Relaxed surfaces of ZrScCN (R3m)

Miller indices refer to the conventional cell with roughly a = 3.3 Å, c = 16.0 Å. A slab's termination, or an adsorbate's site, needn't be the most stable one. Unless it was free, the lattice is the bulk crystal's, which may come from another functional.

A (10-14) slab (4 C, 4 N, 4 Sc and 4 Zr atoms), relaxed in RPBE with the first 8 atoms held:
16
Lattice="3.2936 0 0 0 6.5847 0 0 0 22.0167" pbc="T T F"
Sc 0 0.033 6.334
N 1.647 1.662 6.319
C 1.647 4.87 6.304
Zr 0 3.296 6.376
Sc 1.647 1.67 8.584
N 0 3.314 8.586
Zr 1.647 4.971 8.578
C 0 6.573 8.61
Zr 0 0.034 10.909
Sc 0 3.317 10.923
N 1.647 4.955 10.908
C 1.647 1.64 10.955
Zr 1.647 1.683 13.175
C 0 3.261 13.239
Sc 1.647 4.952 13.16
N 0 6.568 13.17

A (10-14) slab (4 C, 4 N, 4 Sc and 4 Zr atoms), relaxed in RPBE with the first 8 atoms held:
16
Lattice="3.2936 0 0 0 6.5847 0 0 0 22.0167" pbc="T T F"
C 0 3.261 6.287
Zr 1.647 1.685 6.351
Sc 1.647 4.952 6.361
N 0 6.572 6.35
Zr 0 0.033 8.61
C 1.647 1.635 8.578
Sc 0 3.318 8.604
N 1.647 4.962 8.603
Sc 1.647 1.656 10.918
Zr 1.647 4.991 10.941
C 0 6.57 10.918
N 0 3.308 10.982
Zr 0 3.295 13.148
Sc 0 0.037 13.198
N 1.647 1.657 13.206
C 1.647 4.877 13.219

A (10-14) slab with CO added as an adsorbate (9 C, 8 N, 1 O, 8 Sc and 8 Zr atoms), relaxed in RPBE with the first 16 atoms held:
34
Lattice="-6.5873 0 0 -3.2936 -6.5847 0 0 0 22.0167" pbc="T T F"
Sc -6.587 -6.551 6.334
Sc -3.294 -6.551 6.334
N -8.234 -4.923 6.319
N -4.94 -4.923 6.319
C -4.94 -1.715 6.304
C -1.647 -1.715 6.304
Zr -6.587 -3.289 6.376
Zr -3.294 -3.289 6.376
Sc -8.234 -4.914 8.584
Sc -4.94 -4.914 8.584
N -6.587 -3.271 8.586
N -3.294 -3.271 8.586
Zr -4.94 -1.614 8.578
Zr -1.647 -1.614 8.578
C -6.587 -0.012 8.61
C -3.294 -0.012 8.61
Zr -6.587 -6.582 10.865
Zr -3.293 -6.545 10.876
Sc -6.587 -3.279 10.904
Sc -3.294 -3.273 10.861
C -8.245 -4.927 10.986
C -4.929 -4.927 10.987
N -4.922 -1.638 10.956
N -1.665 -1.638 10.956
Zr -8.15 -4.972 13.148
Zr -5.024 -4.972 13.148
Sc -5.034 -1.59 13.137
Sc -1.553 -1.59 13.137
N -6.587 -6.521 13.204
C -6.588 -3.314 13.243
N -6.587 -0.027 13.201
C -3.294 -3.259 13.521
C -3.3 -3.153 14.835
O -3.305 -3.041 16.026
